Relaxed structures: P63/mmc MgMoN2(0001) on F-43m BN(111)B

6 cells of MgMoN2(0001) on 8 of BN(111)B, with [1-100] along [10-1]; the film is strained by +1.4% and +1.4% in the plane and −0.4% along its normal. The learned potential PET-MAD placed the film on the substrate, for up to three pairs of terminations. DFT then relaxed up to 6 Å on each side of the interface, with the rest of the substrate held and the rest of the film rigid, and the same atoms of each slab alone.

The strained slab of P63/mmc MgMoN2(0001) alone (30 Mg, 30 Mo and 60 N atoms), relaxed in r2SCAN+rVV10:
120
Lattice="5.1061 0 0 0 8.8441 0 0 0 40.32" pbc="T T F"
Mg 3.902 2.791 7.312
Mg 3.902 5.739 7.312
Mg 3.902 8.687 7.312
N 3.05 1.317 8.423
N 3.05 4.265 8.423
N 3.05 7.213 8.423
N 0.429 2.791 8.505
N 0.429 5.739 8.505
N 0.429 8.687 8.505
Mo 4.731 1.317 9.729
Mo 2.143 2.791 9.652
Mo 4.731 4.265 9.729
Mo 2.143 5.739 9.652
Mo 4.731 7.213 9.729
Mo 2.143 8.687 9.652
N 2.997 1.317 10.958
N 0.478 2.791 10.999
N 2.997 4.265 10.958
N 0.478 5.739 10.999
N 2.997 7.213 10.958
N 0.478 8.687 10.999
Mg 1.319 1.317 12.309
Mg 3.859 2.791 12.301
Mg 1.319 4.265 12.309
Mg 3.859 5.739 12.301
Mg 1.319 7.213 12.309
Mg 3.859 8.687 12.301
N 4.716 1.317 13.643
N 2.163 2.791 13.643
N 4.716 4.265 13.643
N 2.163 5.739 13.643
N 4.716 7.213 13.643
N 2.163 8.687 13.643
Mo 3.013 1.316 14.93
Mo 0.46 2.79 14.93
Mo 3.013 4.264 14.93
Mo 0.46 5.738 14.93
Mo 3.013 7.212 14.93
Mo 0.46 8.686 14.93
N 4.716 1.315 16.217
N 2.163 2.789 16.217
N 4.716 4.263 16.217
N 2.163 5.737 16.217
N 4.716 7.211 16.217
N 2.163 8.685 16.217
Mg 1.313 1.316 17.544
Mg 3.866 2.79 17.544
Mg 1.313 4.264 17.544
Mg 3.866 5.738 17.544
Mg 1.313 7.212 17.544
Mg 3.866 8.686 17.544
N 3.016 1.317 18.873
N 0.463 2.791 18.873
N 3.016 4.264 18.873
N 0.463 5.739 18.873
N 3.016 7.213 18.873
N 0.463 8.687 18.873
Mo 4.72 1.315 20.159
Mo 2.167 2.789 20.159
Mo 4.72 4.263 20.159
Mo 2.167 5.737 20.159
Mo 4.72 7.211 20.159
Mo 2.167 8.685 20.159
N 3.017 1.315 21.447
N 0.464 2.789 21.447
N 3.017 4.263 21.447
N 0.464 5.737 21.447
N 3.017 7.211 21.447
N 0.464 8.685 21.447
Mg 1.314 1.316 22.776
Mg 3.867 2.79 22.776
Mg 1.314 4.264 22.776
Mg 3.867 5.738 22.776
Mg 1.314 7.212 22.776
Mg 3.867 8.686 22.776
N 4.716 1.317 24.103
N 2.163 2.791 24.103
N 4.716 4.265 24.103
N 2.163 5.739 24.103
N 4.716 7.213 24.103
N 2.163 8.687 24.103
Mo 3.013 1.316 25.39
Mo 0.46 2.79 25.39
Mo 3.013 4.264 25.39
Mo 0.46 5.738 25.39
Mo 3.013 7.212 25.39
Mo 0.46 8.686 25.39
N 4.716 1.315 26.677
N 2.163 2.789 26.677
N 4.716 4.263 26.677
N 2.163 5.737 26.677
N 4.716 7.211 26.677
N 2.163 8.685 26.677
Mg 1.309 1.317 28.013
Mg 3.872 2.791 28.008
Mg 1.309 4.264 28.013
Mg 3.872 5.739 28.008
Mg 1.309 7.213 28.013
Mg 3.872 8.687 28.008
N 3.032 1.315 29.298
N 0.45 2.789 29.343
N 3.032 4.263 29.298
N 0.45 5.737 29.343
N 3.032 7.211 29.298
N 0.45 8.685 29.343
Mo 4.704 1.312 30.643
Mo 2.185 2.785 30.572
Mo 4.704 4.26 30.643
Mo 2.185 5.733 30.572
Mo 4.704 7.208 30.643
Mo 2.185 8.681 30.572
N 3.005 1.313 31.805
N 3.005 4.261 31.805
N 3.005 7.209 31.805
N 0.488 2.787 31.879
N 0.488 5.735 31.879
N 0.488 8.683 31.879
Mg 1.36 1.315 33.031
Mg 1.36 4.263 33.031
Mg 1.36 7.211 33.031

The interface (72 B, 30 Mg, 30 Mo and 132 N atoms), relaxed in r2SCAN+rVV10:
264
Lattice="5.1061 0 0 0 8.8441 0 0 0 60.48" pbc="T T F"
N 2.556 1.48 7.216
N 0.003 5.902 7.216
B 1.48 0.859 8.295
B 3.628 0.861 8.297
B 2.558 2.718 8.294
B 1.075 5.283 8.297
B 4.033 5.281 8.295
B 0.005 7.14 8.294
B 0.003 2.951 8.542
B 2.556 7.373 8.542
N 0.001 1.498 8.681
N 1.262 3.678 8.679
N 3.851 3.677 8.68
N 2.554 5.921 8.681
N 1.298 8.099 8.68
N 3.815 8.1 8.679
N 2.555 1.48 9.209
N 0.002 5.902 9.209
B 0.001 1.478 10.447
B 1.28 3.685 10.445
B 3.836 3.688 10.446
B 2.554 5.9 10.447
B 1.283 8.11 10.446
B 3.833 8.107 10.445
B 2.555 1.477 10.609
B 0.002 5.899 10.609
N 0.002 0.001 10.915
N 2.555 4.423 10.915
N 1.258 2.223 11
N 3.85 2.226 11.004
N 0.006 4.403 11
N 1.297 6.648 11.004
N 3.811 6.645 11
N 2.559 8.825 11
B 0 0 12.559
B 2.553 0 12.559
B 1.276 2.211 12.559
B 3.83 2.211 12.559
B 0 4.422 12.559
B 2.553 4.422 12.559
B 1.276 6.633 12.559
B 3.83 6.633 12.559
N 1.276 0.737 13.08
N 3.83 0.737 13.08
N 0 2.948 13.08
N 2.553 2.948 13.08
N 1.276 5.159 13.08
N 3.83 5.159 13.08
N 0 7.37 13.08
N 2.553 7.37 13.08
B 1.276 0.737 14.643
B 3.83 0.737 14.643
B 0 2.948 14.643
B 2.553 2.948 14.643
B 1.276 5.159 14.643
B 3.83 5.159 14.643
B 0 7.37 14.643
B 2.553 7.37 14.643
N 0 1.474 15.165
N 2.553 1.474 15.165
N 1.276 3.685 15.165
N 3.83 3.685 15.165
N 0 5.896 15.165
N 2.553 5.896 15.165
N 1.276 8.107 15.165
N 3.83 8.107 15.165
B 0 1.474 16.728
B 2.553 1.474 16.728
B 1.276 3.685 16.728
B 3.83 3.685 16.728
B 0 5.896 16.728
B 2.553 5.896 16.728
B 1.276 8.107 16.728
B 3.83 8.107 16.728
N 0 0 17.249
N 2.553 0 17.249
N 1.276 2.211 17.249
N 3.83 2.211 17.249
N 0 4.422 17.249
N 2.553 4.422 17.249
N 1.276 6.633 17.249
N 3.83 6.633 17.249
B 0 0 18.813
B 2.553 0 18.813
B 1.276 2.211 18.813
B 3.83 2.211 18.813
B 0 4.422 18.813
B 2.553 4.422 18.813
B 1.276 6.633 18.813
B 3.83 6.633 18.813
N 1.276 0.737 19.334
N 3.83 0.737 19.334
N 0 2.948 19.334
N 2.553 2.948 19.334
N 1.276 5.159 19.334
N 3.83 5.159 19.334
N 0 7.37 19.334
N 2.553 7.37 19.334
B 1.276 0.737 20.897
B 3.83 0.737 20.897
B 0 2.948 20.897
B 2.553 2.948 20.897
B 1.276 5.159 20.897
B 3.83 5.159 20.897
B 0 7.37 20.897
B 2.553 7.37 20.897
N 0 1.474 21.418
N 2.553 1.474 21.418
N 1.276 3.685 21.418
N 3.83 3.685 21.418
N 0 5.896 21.418
N 2.553 5.896 21.418
N 1.276 8.107 21.418
N 3.83 8.107 21.418
B 0.001 1.479 22.988
B 2.554 1.494 22.983
B 1.279 3.685 22.985
B 3.825 3.689 22.985
B 2.554 5.876 22.983
B 5.103 5.869 22.96
B 1.273 8.119 22.997
B 3.835 8.116 23.002
N 1.272 2.22 23.509
N 3.837 2.222 23.499
N 2.547 4.426 23.478
N 5.105 4.412 23.491
N 1.29 6.632 23.498
N 3.817 6.628 23.516
N 0.002 8.842 23.483
N 2.556 8.839 23.545
B 1.036 6.444 24.979
B 4.063 6.443 25.018
B 0 0.004 25.055
B 2.563 0.337 25.079
B 1.36 2.205 25.095
B 3.765 2.204 25.07
B 0 4.449 25.075
B 2.533 4.423 25.083
N 1.249 0.752 25.591
N 3.869 0.756 25.59
N 2.562 2.979 25.576
N 1.269 5.149 25.582
N 3.812 5.128 25.592
N 0.007 7.347 25.569
Mg 3.405 3.75 27.37
Mg 0.125 0.815 27.455
Mg 0.241 6.413 27.476
N 4.402 2.234 28.716
N 4.461 8.076 28.691
N 1.817 0.736 28.797
N 1.906 3.678 28.826
N 4.418 5.106 28.752
N 1.841 6.596 28.786
Mo 3.562 0.716 29.928
Mo 3.574 6.619 29.937
Mo 1.053 2.215 29.961
Mo 3.6 3.666 30.031
Mo 1.059 5.12 29.985
Mo 1.052 8.09 29.954
N 4.443 2.175 31.247
N 4.431 8.091 31.218
N 1.892 0.72 31.26
N 1.894 3.664 31.3
N 4.446 5.156 31.265
N 1.897 6.618 31.259
Mg 0.187 0.716 32.556
Mg 2.743 2.184 32.577
Mg 0.191 3.666 32.58
Mg 2.746 5.147 32.58
Mg 0.188 6.618 32.56
Mg 2.746 8.09 32.562
N 3.596 0.718 33.923
N 1.042 2.192 33.923
N 3.596 3.666 33.923
N 1.042 5.14 33.923
N 3.596 6.614 33.923
N 1.042 8.088 33.923
Mo 1.892 0.717 35.211
Mo 4.445 2.191 35.211
Mo 1.892 3.665 35.211
Mo 4.445 5.139 35.211
Mo 1.892 6.613 35.211
Mo 4.445 8.087 35.211
N 3.596 0.716 36.498
N 1.043 2.19 36.498
N 3.596 3.664 36.498
N 1.043 5.138 36.498
N 3.596 6.612 36.498
N 1.043 8.086 36.498
Mg 0.192 0.717 37.825
Mg 2.745 2.191 37.825
Mg 0.192 3.665 37.825
Mg 2.745 5.139 37.825
Mg 0.192 6.613 37.825
Mg 2.745 8.087 37.825
N 1.895 0.718 39.154
N 4.448 2.192 39.154
N 1.895 3.666 39.154
N 4.448 5.14 39.154
N 1.895 6.614 39.154
N 4.448 8.088 39.154
Mo 3.6 0.716 40.44
Mo 1.046 2.19 40.44
Mo 3.6 3.664 40.44
Mo 1.046 5.138 40.44
Mo 3.6 6.612 40.44
Mo 1.046 8.086 40.44
N 1.896 0.717 41.727
N 4.449 2.191 41.727
N 1.896 3.665 41.727
N 4.449 5.139 41.727
N 1.896 6.613 41.727
N 4.449 8.087 41.727
Mg 0.193 0.717 43.057
Mg 2.746 2.191 43.057
Mg 0.193 3.665 43.057
Mg 2.746 5.139 43.057
Mg 0.193 6.613 43.057
Mg 2.746 8.087 43.057
N 3.596 0.718 44.383
N 1.042 2.192 44.383
N 3.596 3.666 44.383
N 1.042 5.14 44.383
N 3.596 6.614 44.383
N 1.042 8.088 44.383
Mo 1.892 0.717 45.671
Mo 4.445 2.191 45.671
Mo 1.892 3.665 45.671
Mo 4.445 5.139 45.671
Mo 1.892 6.613 45.671
Mo 4.445 8.087 45.671
N 3.596 0.716 46.958
N 1.043 2.19 46.958
N 3.596 3.664 46.958
N 1.043 5.138 46.958
N 3.596 6.612 46.958
N 1.043 8.086 46.958
Mg 0.198 0.718 48.289
Mg 2.741 2.192 48.294
Mg 0.198 3.666 48.289
Mg 2.741 5.14 48.294
Mg 0.198 6.614 48.289
Mg 2.741 8.088 48.294
N 1.882 0.716 49.624
N 4.464 2.19 49.579
N 1.882 3.664 49.624
N 4.464 5.138 49.579
N 1.882 6.612 49.624
N 4.464 8.086 49.579
Mo 3.617 0.712 50.852
Mo 1.03 2.187 50.924
Mo 3.617 3.66 50.852
Mo 1.03 5.135 50.924
Mo 3.617 6.609 50.852
Mo 1.03 8.083 50.924
N 4.437 2.188 52.085
N 4.437 5.136 52.085
N 4.437 8.084 52.085
N 1.921 0.714 52.159
N 1.921 3.662 52.159
N 1.921 6.61 52.159
Mg 2.792 2.19 53.311
Mg 2.792 5.138 53.311
Mg 2.792 8.086 53.311
